Relaxed crystal structures

Al2SbTe (P4/mmm), relaxed in r2SCAN:
{"group": "P4/mmm", "cell": {"a": 4.097, "c": 5.743}, "sites": [["Al", "1a", 0, 0, 0], ["Al", "1d", 0.5, 0.5, 0.5], ["Sb", "1b", 0, 0, 0.5], ["Te", "1c", 0.5, 0.5, 0]]}

In2ON (P4/mmm), relaxed in r2SCAN:
{"group": "P4/mmm", "cell": {"a": 3.397, "c": 4.76}, "sites": [["In", "1a", 0, 0, 0], ["In", "1d", 0.5, 0.5, 0.5], ["N", "1b", 0, 0, 0.5], ["O", "1c", 0.5, 0.5, 0]]}

Tl2SbTe (Fm-3m), relaxed in r2SCAN:
{"group": "Fm-3m", "cell": {"a": 7.854}, "sites": [["Tl", "8c", 0.25, 0.25, 0.25], ["Sb", "4a", 0, 0, 0], ["Te", "4b", 0.5, 0.5, 0.5]]}

Tl2SbTe (P4/mmm), relaxed in r2SCAN:
{"group": "P4/mmm", "cell": {"a": 3.291, "c": 11.422}, "sites": [["Tl", "2h", 0.5, 0.5, 0.2415], ["Sb", "1a", 0, 0, 0], ["Te", "1b", 0, 0, 0.5]]}

In2PS (P4/mmm), relaxed in r2SCAN:
{"group": "P4/mmm", "cell": {"a": 3.924, "c": 5.501}, "sites": [["In", "1a", 0, 0, 0], ["In", "1d", 0.5, 0.5, 0.5], ["P", "1b", 0, 0, 0.5], ["S", "1c", 0.5, 0.5, 0]]}

In2PS (I41/amd), relaxed in r2SCAN:
{"group": "I4_1/amd", "origin": 1, "cell": {"a": 5.513, "c": 11.163}, "sites": [["In", "8e", 0, 0, 0.2438], ["P", "4a", 0, 0, 0], ["S", "4b", 0, 0, 0.5]]}

In2PS (P-6m2), relaxed in r2SCAN:
{"group": "P-6m2", "cell": {"a": 3.851, "c": 6.73}, "sites": [["In", "2g", 0, 0, 0.2368], ["P", "1c", "1/3", "2/3", 0], ["S", "1f", "2/3", "1/3", 0.5]]}

In2BiTe (P4/mmm), relaxed in r2SCAN:
{"group": "P4/mmm", "cell": {"a": 4.417, "c": 6.229}, "sites": [["In", "1a", 0, 0, 0], ["In", "1d", 0.5, 0.5, 0.5], ["Bi", "1b", 0, 0, 0.5], ["Te", "1c", 0.5, 0.5, 0]]}

In2BiTe (P4/mmm), relaxed in PBEsol:
{"group": "P4/mmm", "cell": {"a": 4.369, "c": 6.177}, "sites": [["In", "1a", 0, 0, 0], ["In", "1d", 0.5, 0.5, 0.5], ["Bi", "1b", 0, 0, 0.5], ["Te", "1c", 0.5, 0.5, 0]]}

Al2PS (P4/mmm), relaxed in r2SCAN:
{"group": "P4/mmm", "cell": {"a": 3.608, "c": 5.048}, "sites": [["Al", "1a", 0, 0, 0], ["Al", "1d", 0.5, 0.5, 0.5], ["P", "1b", 0, 0, 0.5], ["S", "1c", 0.5, 0.5, 0]]}
